Relaxed point defects in TlScO3 (R3c)

Each is one defect in a periodic cell, named by the atoms that it adds and removes. Nearby atoms may have rearranged, and its site needn't be the most stable one. Unless it was free, the lattice is the bulk crystal's, which may come from another functional.

One O vacancy (O35Sc12Tl12, charge +2), loosely relaxed in r2SCAN:
59
Lattice="-2.7693 7.9943 -4.8421 -5.5386 6.3955 4.8421 5.5386 6.3955 4.8421" pbc="T T T"
O -4.547 10.844 -1.563
O -1.688 9.746 -1.499
O -1.78 6.106 -1.413
Tl -2.764 7.972 -0.804
Tl -5.467 12.734 -0.828
Tl 0.047 12.836 -0.762
Sc -0.008 9.603 -0.032
O -0.945 4.441 0.987
O -3.446 6.486 0.999
O 2.093 6.457 1.042
O -1.154 8.178 0.985
O -3.762 9.339 1.018
O 1.787 9.329 1.007
O -6.19 11.293 0.974
O -0.661 11.303 0.994
O -3.895 12.948 0.955
O 1.686 13.005 1.02
O -6.51 14.134 0.984
O -0.965 14.134 1.008
Tl -0.023 6.419 1.556
Tl -2.754 11.197 1.623
Tl 2.777 11.174 1.614
Tl -5.549 15.991 1.588
Tl -0.198 15.979 1.745
Sc -2.781 7.992 2.405
Sc 2.746 7.989 2.424
Sc -5.543 12.831 2.384
Sc 0.014 12.764 2.422
Sc 0.095 3.353 2.491
O 0.723 4.943 3.442
O -1.635 6.526 3.372
O 0.946 7.74 3.417
O -2.117 9.679 3.432
O 3.468 9.667 3.444
O -4.375 11.428 3.404
O 1.151 11.355 3.425
O -4.872 14.511 3.405
O 0.675 14.507 3.382
O -4.629 17.354 3.403
O 3.931 6.635 3.519
O -4.603 7.742 3.457
O -1.779 12.521 3.452
O -1.696 16.172 3.474
Tl -5.498 9.674 3.865
Tl -0.013 9.604 3.999
Tl -2.794 14.358 4.052
Sc -0.018 6.423 4.811
Sc -2.781 11.175 4.834
Sc 2.778 11.178 4.83
Sc -0.012 15.971 4.844
O -0.681 8.096 5.835
O -4.009 9.687 5.773
O 1.628 9.749 5.841
O -0.986 10.929 5.859
O -1.142 14.568 5.856
Tl -0.015 12.797 6.361
Sc -0.062 9.568 7.244
O 0.73 11.242 8.203
Sc 0.12 12.599 9.51

One O vacancy (O35Sc12Tl12, charge +1, atomic moments summing to 0.7 μB), loosely relaxed in r2SCAN:
59
Lattice="-2.7693 7.9943 -4.8421 -5.5386 6.3955 4.8421 5.5386 6.3955 4.8421" pbc="T T T"
O -1.678 9.751 -1.489
O -1.777 6.111 -1.394
O -4.505 10.91 -1.421
Tl -2.767 7.973 -0.791
Tl -5.482 12.758 -0.808
Tl 0.032 12.808 -0.758
Sc -0.003 9.597 -0.034
O -0.964 4.454 0.997
O -3.449 6.477 1.03
O 2.073 6.47 1.017
O -1.161 8.181 0.991
O -3.768 9.334 1.039
O 1.796 9.329 0.988
O -6.211 11.29 0.987
O -0.665 11.274 1.006
O -3.899 12.97 0.987
O 1.673 12.997 1.019
O -6.536 14.141 0.997
O -0.99 14.087 1.002
Tl 0.108 15.994 1.516
Tl -0.036 6.415 1.569
Tl -2.767 11.197 1.612
Tl 2.767 11.181 1.629
Tl -5.552 15.999 1.597
Sc -2.792 7.998 2.419
Sc 2.742 7.981 2.404
Sc -5.551 12.826 2.39
Sc -0.007 12.801 2.422
Sc 0.059 3.332 2.496
O 0.708 4.936 3.427
O -1.64 6.544 3.39
O 0.942 7.742 3.406
O -2.119 9.681 3.438
O 3.448 9.666 3.436
O -4.394 11.414 3.405
O 1.143 11.366 3.414
O -1.795 12.514 3.45
O -4.867 14.503 3.409
O -1.616 16.139 3.386
O -4.596 17.342 3.408
O 3.919 6.596 3.461
O -4.615 7.745 3.466
O 0.69 14.455 3.458
Tl -5.524 9.667 3.894
Tl -0.014 9.612 4.01
Tl -2.768 14.387 4.017
Sc 0.002 6.423 4.827
Sc -2.793 11.179 4.835
Sc 2.754 11.178 4.838
Sc -0.007 15.977 4.799
O -0.699 8.093 5.828
O -4.015 9.695 5.781
O 1.592 9.782 5.819
O -1.007 10.926 5.865
O -1.147 14.572 5.85
Tl -0.026 12.791 6.354
Sc 0.009 9.543 7.226
O 0.71 11.245 8.231
Sc 0.081 12.625 9.524

One Sc vacancy (O36Sc11Tl12, charge -3), relaxed in r2SCAN:
59
Lattice="-2.7693 7.9943 -4.8421 -5.5386 6.3955 4.8421 5.5386 6.3955 4.8421" pbc="T T T"
Sc -2.809 11.271 -2.354
O -1.788 6.14 -1.402
O -1.659 9.774 -1.421
O -4.595 11.036 -1.343
Tl -2.774 7.987 -0.892
Tl 0.194 12.85 -0.765
Tl -5.698 12.9 -0.734
Sc 0.006 9.614 -0.067
O -3.703 9.316 0.917
O 1.808 9.399 0.946
O -0.988 4.585 1.029
O -3.468 6.476 0.99
O -1.095 8.172 0.957
O -6.186 11.248 1.039
O -0.691 11.246 1.02
O 1.508 12.89 1.048
O -3.839 12.958 1.046
O -1.005 14.137 1.038
O -0.659 1.871 1.096
O -6.374 14.024 1.08
Tl 2.796 11.305 1.531
Tl -5.661 15.949 1.502
Tl 0.085 15.939 1.514
Tl 0.023 6.403 1.598
Tl -2.781 11.161 1.603
Sc -2.726 7.979 2.335
Sc 2.749 8.08 2.344
Sc -0.022 12.765 2.422
Sc -5.479 12.748 2.46
O 3.767 6.672 3.332
O -4.438 7.801 3.34
O 0.787 4.934 3.435
O -1.616 6.542 3.392
O 0.948 7.758 3.377
O -2.092 9.675 3.407
O 3.438 9.739 3.393
O -4.421 11.257 3.444
O 1.127 11.373 3.439
O -1.843 12.497 3.4
O 0.67 14.5 3.387
O -1.617 16.129 3.375
O -4.604 17.296 3.353
O -4.845 14.452 3.459
Tl -0.007 9.613 4.025
Tl -2.743 14.39 4.02
Tl -5.579 9.418 4.117
Sc 0.009 6.366 4.8
Sc -2.77 11.183 4.83
Sc 2.751 11.203 4.832
Sc 0.008 15.993 4.797
O -0.727 8.051 5.777
O 1.638 9.698 5.769
O -0.971 10.942 5.829
O -3.449 12.916 5.778
O -1.109 14.56 5.819
O -3.894 9.803 5.888
Tl -0.007 12.79 6.783
Sc -0.02 9.512 7.168
O 0.646 11.116 8.163

One Sc vacancy (O36Sc11Tl12, charge -2, atomic moments summing to 0.9 μB), relaxed in r2SCAN:
59
Lattice="-2.7693 7.9943 -4.8421 -5.5386 6.3955 4.8421 5.5386 6.3955 4.8421" pbc="T T T"
Sc -2.79 11.264 -2.331
O -1.783 6.131 -1.399
O -1.667 9.763 -1.424
O -4.596 11.023 -1.359
Tl -2.772 7.973 -0.868
Tl 0.171 12.851 -0.792
Tl -5.693 12.888 -0.734
Sc 0.014 9.611 -0.075
O 2.079 6.519 0.944
O -3.697 9.318 0.921
O 1.814 9.403 0.948
O -0.983 4.525 1.02
O -3.459 6.472 0.996
O -1.086 8.168 0.96
O -6.181 11.249 1.044
O -0.661 11.273 1.01
O 1.518 12.881 1.042
O -3.837 12.952 1.037
O -0.998 14.132 1.032
O -0.68 1.852 1.066
O -6.376 14.027 1.07
Tl -5.659 15.951 1.491
Tl 0.041 15.957 1.54
Tl 0.016 6.391 1.606
Tl -2.775 11.165 1.602
Tl 2.808 11.279 1.554
Sc -2.724 7.978 2.338
Sc 2.75 8.071 2.354
Sc -0.04 12.781 2.444
Sc -5.477 12.764 2.455
O 3.768 6.666 3.346
O 0.768 4.932 3.43
O -1.612 6.532 3.379
O -4.439 7.815 3.351
O 0.948 7.755 3.38
O -2.09 9.69 3.393
O 3.445 9.731 3.403
O -4.413 11.276 3.442
O 1.133 11.375 3.422
O -1.844 12.503 3.403
O 0.679 14.507 3.375
O -1.622 16.135 3.382
O -4.619 17.307 3.351
O -4.842 14.464 3.453
Tl -0.006 9.613 4.021
Tl -2.744 14.395 4.032
Tl -5.56 9.461 4.081
Sc 0.006 6.376 4.806
Sc -2.765 11.186 4.837
Sc 2.741 11.198 4.826
Sc 0.008 15.988 4.801
O -0.73 8.058 5.774
O 1.63 9.701 5.77
O -0.968 10.946 5.826
O -1.105 14.554 5.825
O -3.906 9.803 5.884
Tl -0.006 12.79 6.798
Sc -0.034 9.519 7.176
O 0.65 11.12 8.165

One Tl vacancy (O36Sc12Tl11, charge -3), loosely relaxed in r2SCAN:
59
Lattice="-2.7693 7.9943 -4.8421 -5.5386 6.3955 4.8421 5.5386 6.3955 4.8421" pbc="T T T"
Sc -2.743 11.118 -2.433
O -1.756 5.942 -1.499
O -1.521 9.9 -1.468
O -4.558 10.957 -1.44
Tl -0.02 12.741 -0.801
Tl -5.545 12.798 -0.831
Sc -2.754 4.904 -0.08
Sc -5.42 9.522 -0.08
Sc -0.116 9.534 -0.053
O -6.178 11.283 0.92
O -0.683 1.701 0.959
O -0.964 4.52 0.977
O 2.104 6.478 0.995
O 1.799 9.329 0.991
O -0.674 11.277 1.005
O 1.63 12.943 0.962
O -3.894 12.977 1.001
O -6.497 14.135 0.962
O -0.994 14.104 0.953
O -3.443 6.363 1.157
O -1.018 8.203 1.171
O -3.819 9.396 1.151
Tl -0.012 6.364 1.59
Tl -2.766 11.211 1.602
Tl 2.807 11.175 1.587
Tl -0.01 15.98 1.615
Tl -5.562 15.999 1.654
Sc -2.774 7.993 2.264
Sc 2.765 7.976 2.395
Sc -5.617 12.788 2.409
Sc 0.054 12.848 2.423
O 0.504 14.527 3.345
O 0.659 4.897 3.389
O 3.889 6.535 3.405
O -1.644 6.57 3.432
O -4.583 7.728 3.427
O 0.989 7.709 3.432
O 3.427 9.605 3.438
O -2.098 9.685 3.435
O 1.104 11.346 3.414
O -4.405 11.391 3.422
O -1.806 12.54 3.406
O -4.853 14.456 3.425
O -1.676 16.208 3.43
O -4.509 17.334 3.434
Tl -5.543 9.611 3.986
Tl -0.002 9.573 3.988
Tl -2.757 14.422 4.025
Sc -0.023 6.392 4.81
Sc 5.533 6.398 4.843
Sc -2.767 11.193 4.799
O -0.695 8.084 5.84
O 1.637 9.743 5.804
O -3.897 9.787 5.8
O -0.978 10.941 5.835
O -1.125 14.565 5.839
Tl 0.007 12.801 6.455
Sc 0.009 9.61 7.228
O 0.652 11.283 8.272

One Tl vacancy (O36Sc12Tl11, charge -2, atomic moments summing to 0.8 μB), loosely relaxed in r2SCAN:
59
Lattice="-2.7693 7.9943 -4.8421 -5.5386 6.3955 4.8421 5.5386 6.3955 4.8421" pbc="T T T"
Sc -2.765 11.135 -2.435
O -1.771 5.869 -1.553
O -1.514 9.887 -1.509
O -4.555 10.956 -1.409
Tl -5.555 12.807 -0.849
Tl -0.022 12.758 -0.801
Sc -5.424 9.527 -0.06
Sc -0.127 9.52 -0.061
Sc -0.005 0.013 0.006
O -6.192 11.304 0.939
O -0.993 14.075 0.945
O -0.682 1.716 0.956
O -0.989 4.531 0.969
O 2.132 6.496 1.016
O 1.781 9.303 0.986
O -0.665 11.267 1.003
O -3.871 12.972 0.994
O 1.633 12.958 0.984
O -6.497 14.119 0.984
O -3.456 6.369 1.118
O -1.025 8.171 1.146
O -3.812 9.397 1.154
Tl 2.761 11.154 1.442
Tl 0.014 6.351 1.594
Tl -2.747 11.197 1.609
Tl -5.565 16.021 1.642
Tl -0.012 15.952 1.635
Sc -2.766 7.982 2.267
Sc -5.491 12.805 2.336
Sc 2.776 7.998 2.402
Sc 0.043 12.824 2.429
O 0.491 14.541 3.33
O 0.655 4.91 3.376
O -1.641 6.565 3.426
O 3.89 6.571 3.428
O -4.571 7.717 3.426
O -2.109 9.681 3.432
O 3.465 9.727 3.391
O 1.121 11.343 3.419
O -4.413 11.409 3.431
O -1.81 12.531 3.404
O -4.864 14.438 3.435
O 1.01 7.741 3.456
O -1.695 16.216 3.468
O -4.509 17.346 3.47
Tl -5.503 9.606 4.003
Tl -0.024 9.577 3.974
Tl -2.747 14.413 4.032
Sc -0.014 6.408 4.806
Sc -2.76 11.202 4.809
Sc 2.712 11.216 4.846
O 1.638 9.71 5.831
O -3.916 9.812 5.793
O -0.971 10.937 5.838
O -0.711 8.081 5.85
O -1.117 14.572 5.851
Tl -0.01 12.799 6.484
Sc -0.008 9.601 7.239
O 0.642 11.28 8.284

One interstitial O atom (O37Sc12Tl12, charge -2), loosely relaxed in r2SCAN:
61
Lattice="-2.7693 7.9943 -4.8421 -5.5386 6.3955 4.8421 5.5386 6.3955 4.8421" pbc="T T T"
Sc -2.691 8.124 -4.67
O -2.108 8.976 -2.785
Sc -2.718 11.024 -2.476
O -4.611 10.883 -1.488
O -1.755 6.147 -1.432
Tl -5.535 12.729 -0.984
Tl -2.685 8.087 -0.826
Tl 0.031 12.792 -0.784
O -1.898 10.258 -0.677
Sc -2.739 4.83 -0.025
Sc -0.009 9.63 -0.007
O -0.99 1.928 0.627
O -6.235 13.917 0.687
O -0.973 4.544 1.023
O -3.432 6.479 1.029
O -1.1 8.153 0.998
O 1.825 9.321 0.952
O -6.221 11.197 1.02
O -3.781 12.874 0.988
O 1.678 13.031 1.028
O -0.988 14.096 1
O -3.843 9.274 1.106
O -0.412 11.295 1.168
Tl -2.623 11.101 1.386
Tl -5.524 15.921 1.492
Tl 0.023 6.361 1.592
Tl 2.743 11.222 1.596
Tl -0.099 15.99 1.59
Sc -5.506 12.739 2.309
Sc -2.769 7.987 2.398
Sc 2.794 7.987 2.39
Sc 0.021 12.837 2.473
O 0.719 4.914 3.341
O 3.378 9.759 3.312
O -1.596 6.564 3.377
O 3.913 6.558 3.404
O 1.003 7.75 3.423
O -2.056 9.7 3.364
O -4.404 11.356 3.4
O -1.808 12.554 3.411
O -4.951 14.506 3.359
O 0.695 14.519 3.431
O -1.679 16.144 3.395
O -4.621 17.297 3.371
O -4.526 7.74 3.491
O 1.143 11.419 3.487
Tl -5.574 9.647 3.922
Tl 0.031 9.618 4.007
Tl -2.823 14.379 4.003
Sc -0.005 6.339 4.771
Sc -2.769 11.184 4.764
Sc -0.009 15.946 4.838
O -0.659 8.056 5.802
O -3.872 9.767 5.812
O 1.603 9.827 5.846
O -0.994 10.917 5.814
O -3.428 12.903 5.793
O -1.11 14.52 5.852
Tl 0.017 12.759 6.536
Sc -0.046 9.601 7.223
O 0.605 11.268 8.258

One interstitial O atom (O37Sc12Tl12, charge -1, atomic moments summing to 0.9 μB), loosely relaxed in r2SCAN:
61
Lattice="-2.7693 7.9943 -4.8421 -5.5386 6.3955 4.8421 5.5386 6.3955 4.8421" pbc="T T T"
Sc -2.711 8.034 -4.78
O -2.389 9.037 -2.924
Sc -2.725 11.1 -2.445
O -4.606 10.891 -1.479
O -1.776 6.181 -1.44
Tl -5.517 12.749 -0.938
Tl -2.721 8.079 -0.826
O -1.854 10.152 -0.777
Tl 0.031 12.786 -0.788
Sc -2.731 4.824 -0.018
Sc 0.004 9.616 -0.004
O -0.985 1.854 0.649
O -6.262 13.976 0.756
O -0.948 4.536 1.007
O -3.425 6.481 1.023
O -1.097 8.152 1.009
O 1.828 9.32 0.977
O -6.215 11.23 1.024
O -3.792 12.876 0.984
O 1.663 12.986 1
O -0.969 14.095 0.999
O -3.828 9.292 1.103
O -0.48 11.295 1.139
Tl -2.638 11.103 1.403
Tl -5.523 15.954 1.473
Tl 0.027 6.372 1.597
Tl 2.759 11.208 1.606
Tl -0.131 15.986 1.649
Sc -5.498 12.752 2.33
Sc -2.753 7.985 2.399
Sc 2.804 7.985 2.4
Sc 0.026 12.821 2.461
O -4.964 14.536 3.337
O 0.715 4.9 3.364
O 3.932 6.538 3.383
O -1.592 6.562 3.391
O 1.013 7.736 3.426
O -2.058 9.695 3.383
O 3.434 9.732 3.366
O -4.386 11.383 3.413
O -1.796 12.563 3.421
O 0.667 14.508 3.449
O -1.689 16.156 3.425
O -4.618 17.301 3.366
O -4.527 7.738 3.477
O 1.164 11.391 3.459
Tl -5.518 9.645 3.917
Tl 0.036 9.6 4.008
Tl -2.822 14.381 4.012
Sc 0.01 6.351 4.788
Sc -2.748 11.2 4.766
Sc -0.014 15.96 4.853
O -0.633 8.064 5.812
O -3.869 9.759 5.822
O -0.975 10.92 5.812
O -3.425 12.908 5.797
O 1.623 9.819 5.852
O -1.11 14.537 5.861
Tl 0.024 12.77 6.487
Sc -0.042 9.608 7.228
O 0.64 11.276 8.261

One interstitial Sc atom (O36Sc13Tl12, charge +3), loosely relaxed in r2SCAN:
61
Lattice="-2.7693 7.9943 -4.8421 -5.5386 6.3955 4.8421 5.5386 6.3955 4.8421" pbc="T T T"
Sc -2.755 11.196 -2.066
O -4.664 11.013 -1.481
O -1.816 6.063 -1.436
O -1.618 9.731 -1.274
Tl -2.713 7.924 -0.766
Tl 0.044 12.786 -0.811
Tl -5.557 12.856 -0.778
Sc 0.018 3.241 -0.009
Sc -2.753 4.798 0.008
Sc 0.034 9.562 0.082
Sc -2.799 14.407 0.086
O -3.756 9.399 0.942
O -6.287 11.234 0.937
O 2.109 6.505 1.05
O -0.589 11.28 1.05
O 1.618 13.039 0.98
O -6.499 14.12 1.048
O -0.962 14.11 1.024
O -3.448 6.51 1.056
O -1.139 8.153 1.095
O 1.878 9.323 1.071
O -3.914 12.906 1.079
O -0.596 1.699 1.18
O 1.623 3.44 1.225
O -0.993 4.535 1.174
Tl 0.003 15.988 1.31
Tl -2.66 11.222 1.626
Tl 2.665 11.275 1.566
Tl 0.022 6.402 1.718
Tl -5.55 15.993 1.717
Tl -5.549 9.593 2.254
Sc 0.005 12.796 2.434
Sc -2.788 17.57 2.414
Sc -2.752 7.977 2.487
Sc 2.746 7.988 2.485
Sc -5.533 12.802 2.47
O 0.781 14.467 3.326
O -1.695 16.058 3.282
O 3.939 6.581 3.427
O -2.134 9.735 3.414
O 1.17 11.348 3.436
O -1.631 6.601 3.496
O 1.001 7.748 3.521
O -1.823 12.518 3.458
O -4.911 14.44 3.508
O -4.547 17.29 3.496
O 0.687 4.929 3.552
O -4.614 8.008 3.584
O 3.71 9.572 3.629
O -4.606 11.187 3.587
Tl -0.037 9.609 4.027
Tl -2.821 14.359 4.056
Sc -0.029 15.946 4.37
Sc -5.513 6.438 4.834
Sc -2.794 11.192 4.864
O 1.619 9.774 5.819
O -1.062 14.522 5.781
O -0.729 8.113 5.86
O -1.012 10.882 5.857
Tl -0.004 12.683 6.432
O 0.669 11.325 8.267

One interstitial Tl atom (O36Sc12Tl13, charge +3), loosely relaxed in r2SCAN:
61
Lattice="-2.7693 7.9943 -4.8421 -5.5386 6.3955 4.8421 5.5386 6.3955 4.8421" pbc="T T T"
Sc -2.801 11.157 -2.446
O -1.612 9.777 -1.459
O -1.759 6.101 -1.4
O -4.54 10.935 -1.393
Tl -2.731 7.975 -0.873
Tl -5.572 12.794 -0.874
Sc 0.013 9.582 -0.064
Sc -2.739 4.773 0.015
Tl 0.025 12.84 -0.048
O -1.14 8.203 0.929
O -3.909 12.969 0.915
O -0.666 1.699 0.973
O -0.909 4.503 0.994
O -3.37 6.478 0.994
O -3.731 9.294 0.96
O 1.809 9.343 0.97
O -6.246 11.32 0.951
O -6.517 14.098 0.955
O -0.622 11.18 1.204
O -1.093 14.206 1.222
Tl -2.792 11.181 1.262
O 1.737 13.081 1.273
Tl -0.097 6.435 1.527
Tl -5.53 15.905 1.547
Tl 2.782 11.189 1.65
Tl 0.031 16.012 1.658
Tl 2.773 4.803 2.169
Sc -2.758 7.994 2.369
Sc 2.754 8.034 2.371
Sc -5.549 12.781 2.352
Sc 0.011 12.795 2.735
O -4.46 11.255 3.209
O -2.005 9.667 3.278
O -1.896 12.597 3.315
O -1.614 6.545 3.376
O 3.789 6.466 3.429
O -4.576 7.73 3.402
O 0.961 7.67 3.352
O 3.397 9.662 3.422
O -4.858 14.51 3.365
O -1.627 16.211 3.444
O -4.61 17.489 3.406
O 0.843 4.823 3.454
O 1.151 11.337 3.512
O 0.679 14.515 3.509
Tl 0.049 9.535 3.988
Tl -5.597 9.561 3.984
Tl -2.771 14.462 3.972
Sc -2.813 11.148 4.326
Sc -5.514 6.405 4.804
Sc -0.017 6.429 4.792
Sc -0.022 16.003 4.867
O -3.839 9.736 5.729
O -0.98 11.009 5.721
O -3.515 12.831 5.721
O -0.679 8.122 5.815
O -1.15 14.521 5.846
O 1.641 9.76 5.859
Tl 0.101 12.838 6.417
Sc 0.052 9.582 7.231
O 0.632 11.323 8.212

One interstitial Tl atom (O36Sc12Tl13, charge +1), loosely relaxed in r2SCAN:
61
Lattice="-2.7693 7.9943 -4.8421 -5.5386 6.3955 4.8421 5.5386 6.3955 4.8421" pbc="T T T"
O -1.805 6.12 -1.417
O -1.641 9.817 -1.403
O -4.597 10.933 -1.43
Tl -2.73 7.998 -0.87
Tl -5.564 12.81 -0.869
Sc 0.028 9.567 -0.07
Tl 0.04 12.942 -0.116
Sc -2.765 4.799 -0.007
O -0.942 4.484 0.918
O -1.117 8.145 0.944
O -3.725 9.329 0.942
O -6.265 11.319 0.934
O -0.669 1.689 1.007
O -3.426 6.49 1.002
O 1.803 9.349 0.981
O -3.924 12.959 0.97
O -6.491 14.113 0.992
O -0.586 11.208 1.167
O -1.116 14.184 1.236
Tl -2.75 11.202 1.307
O 1.737 13.116 1.285
Tl -0.064 6.384 1.577
Tl 2.751 11.204 1.621
Tl -5.482 15.885 1.583
Tl 0.023 16.005 1.637
Tl 2.825 4.721 2.303
Sc -0.054 3.193 2.4
Sc -2.748 8.026 2.358
Sc 2.79 8.038 2.356
Sc -5.561 12.73 2.378
Sc -0.004 12.796 2.716
O -4.467 11.228 3.241
O -1.999 9.706 3.261
O -1.893 12.59 3.334
O -4.469 17.042 3.285
O 0.438 4.885 3.377
O -1.699 6.613 3.425
O 4.08 6.832 3.369
O 1.013 7.656 3.374
O 3.385 9.733 3.368
O -1.601 16.175 3.395
O -4.452 7.782 3.481
O 1.118 11.342 3.504
O -4.894 14.35 3.464
O 0.686 14.511 3.495
Tl -5.629 9.521 3.988
Tl 0.049 9.518 3.977
Tl -2.799 14.469 3.969
Sc -2.824 11.153 4.379
Sc -5.493 6.439 4.806
Sc -0.048 6.384 4.76
Sc -0.019 16.014 4.837
O -0.643 8.127 5.723
O -0.991 10.99 5.733
O -3.828 9.757 5.769
O 1.662 9.756 5.83
O -3.457 12.787 5.776
O -1.161 14.561 5.758
Tl 0.059 12.872 6.476
Sc 0.062 9.55 7.203
O 0.612 11.286 8.252

One interstitial Tl atom (O36Sc12Tl13, charge +2, atomic moments summing to 0.9 μB), loosely relaxed in r2SCAN:
61
Lattice="-2.7693 7.9943 -4.8421 -5.5386 6.3955 4.8421 5.5386 6.3955 4.8421" pbc="T T T"
O -1.767 6.106 -1.402
O -1.632 9.791 -1.434
O -4.567 10.934 -1.412
Tl -2.734 7.978 -0.874
Tl -5.572 12.801 -0.867
Sc 0.016 9.573 -0.065
Tl 0.051 12.859 -0.073
Sc -2.749 4.785 0.007
Sc -5.557 9.614 0.014
O -1.134 8.18 0.933
O -6.25 11.32 0.947
O -3.914 12.966 0.933
O -0.672 1.694 0.982
O -0.927 4.497 0.97
O -3.395 6.482 0.998
O -3.73 9.307 0.953
O 1.807 9.35 0.974
O -6.503 14.11 0.967
O -0.6 11.181 1.2
O -1.101 14.187 1.23
Tl -2.771 11.19 1.278
O 1.745 13.104 1.294
Tl -0.085 6.414 1.551
Tl 2.77 11.2 1.64
Tl -5.507 15.911 1.569
Tl 0.022 15.999 1.642
Tl 2.775 4.795 2.231
Sc -0.046 3.168 2.397
Sc -2.756 8.004 2.364
Sc 2.767 8.045 2.362
Sc -5.55 12.769 2.36
Sc 0.003 12.797 2.729
O -4.456 11.249 3.217
O -2.009 9.679 3.271
O -1.898 12.583 3.316
O -4.562 17.308 3.346
O 0.675 4.848 3.418
O -1.643 6.568 3.392
O 3.909 6.61 3.391
O -4.536 7.744 3.425
O 0.981 7.668 3.358
O 3.398 9.688 3.404
O -4.871 14.459 3.393
O -1.618 16.198 3.426
O 1.141 11.343 3.51
O 0.676 14.513 3.507
Tl 0.047 9.533 3.986
Tl -5.6 9.551 3.993
Tl -2.778 14.46 3.972
Sc -2.816 11.145 4.354
Sc -5.505 6.418 4.808
Sc -0.019 6.407 4.782
O -3.842 9.745 5.74
O -0.989 10.999 5.723
O -3.495 12.825 5.729
O -0.659 8.118 5.78
O 1.653 9.759 5.847
O -1.151 14.544 5.817
Tl 0.076 12.847 6.444
Sc 0.058 9.567 7.217
O 0.623 11.302 8.233

O in place of one Sc atom (O37Sc11Tl12, charge +1, atomic moments summing to 1.7 μB), loosely relaxed in r2SCAN:
60
Lattice="-2.7693 7.9943 -4.8421 -5.5386 6.3955 4.8421 5.5386 6.3955 4.8421" pbc="T T T"
O -2.58 7.694 -4.272
Sc -2.763 11.238 -2.357
O -1.662 9.728 -1.47
O -1.729 6.092 -1.351
O -4.578 10.894 -1.425
Tl -5.553 12.764 -0.899
Tl -2.771 7.937 -0.796
Tl 0.024 12.842 -0.842
Sc -0.023 9.622 -0.041
O -0.825 1.997 0.942
O 2.037 6.504 0.918
O -3.692 9.359 0.936
O -0.616 11.368 0.948
O -1 4.446 1.016
O -3.44 6.488 0.976
O -1.092 8.163 0.953
O 1.758 9.318 0.953
O -6.19 11.283 0.991
O -3.993 12.983 0.954
O -0.943 14.087 0.976
O -6.838 14.052 1.073
O 2.116 13.215 1.167
Tl -0.029 6.374 1.598
Tl -2.775 11.218 1.561
Tl -0.084 15.977 1.604
Tl -5.538 16.077 1.646
Tl 2.871 11.037 1.663
Sc -2.73 8.015 2.367
Sc 2.732 7.961 2.389
Sc -5.507 12.691 2.469
Sc -0.107 12.805 2.475
O 1.197 11.399 3.261
O -4.92 14.527 3.283
O 0.661 4.923 3.421
O -1.632 6.544 3.386
O 3.784 6.57 3.372
O 0.925 7.741 3.403
O -4.448 7.806 3.357
O -2.056 9.748 3.351
O 3.427 9.661 3.418
O -4.407 11.319 3.422
O -1.87 12.55 3.372
O 0.684 14.486 3.357
O -1.643 16.136 3.391
O -4.565 17.363 3.448
Tl -5.529 9.496 3.954
Tl 0.013 9.631 4
Tl -2.812 14.423 4.046
Sc -0.022 6.407 4.805
Sc -2.753 11.182 4.824
Sc 2.749 11.196 4.832
Sc 0.008 15.937 4.813
O -0.719 8.062 5.821
O 1.588 9.738 5.752
O -0.957 10.959 5.814
O -1.137 14.556 5.845
O -3.905 9.774 5.851
Tl 0.017 12.806 6.768
Sc -0.021 9.585 7.203
O 0.753 11.16 8.171

O in place of one Sc atom (O37Sc11Tl12, charge -1), loosely relaxed in r2SCAN:
60
Lattice="-2.7693 7.9943 -4.8421 -5.5386 6.3955 4.8421 5.5386 6.3955 4.8421" pbc="T T T"
O -2.681 7.772 -3.705
O -1.642 9.77 -1.46
O -1.764 6.102 -1.367
O -4.593 10.968 -1.363
Tl -2.754 7.974 -0.855
Tl -5.649 12.816 -0.847
Tl 0.093 12.835 -0.84
Sc -0.007 9.625 -0.052
O 1.779 9.332 0.936
O -3.671 9.361 0.911
O -0.78 1.99 1.031
O -3.462 6.506 0.973
O -1.1 8.205 0.961
O -6.16 11.228 1.015
O -0.592 11.355 0.955
O -3.963 12.989 1.015
O 1.925 12.961 1.036
O -0.955 14.097 0.982
O -1.016 4.623 1.061
O -6.79 13.894 1.069
Tl 0.009 15.955 1.514
Tl -0.009 6.422 1.596
Tl -2.762 11.214 1.569
Tl -5.613 15.974 1.63
Tl 2.87 11.072 1.666
Sc -2.737 8.005 2.352
Sc 2.729 7.993 2.353
Sc -0.024 12.799 2.444
Sc -0.063 3.27 2.457
Sc -5.504 12.654 2.486
O 3.761 6.609 3.346
O -4.46 7.8 3.321
O 1.159 11.377 3.348
O -4.911 14.492 3.332
O 0.701 4.932 3.43
O -1.67 6.56 3.439
O 0.916 7.738 3.384
O -2.073 9.731 3.355
O 3.402 9.68 3.42
O -1.839 12.515 3.35
O 0.694 14.484 3.36
O -1.623 16.112 3.354
O -4.572 17.331 3.416
O -4.435 11.262 3.453
Tl -0.006 9.625 4.015
Tl -2.779 14.398 4.017
Tl -5.581 9.417 4.086
Sc -0.028 6.372 4.794
Sc -2.775 11.167 4.819
Sc 0.018 15.953 4.793
Sc 2.746 11.216 4.863
O 1.583 9.713 5.743
O -3.472 12.915 5.737
O -0.772 8.034 5.81
O -0.992 10.931 5.818
O -1.131 14.558 5.828
O -3.898 9.755 5.866
Tl -0.009 12.791 6.768
Sc -0.024 9.538 7.176
O 0.689 11.141 8.123
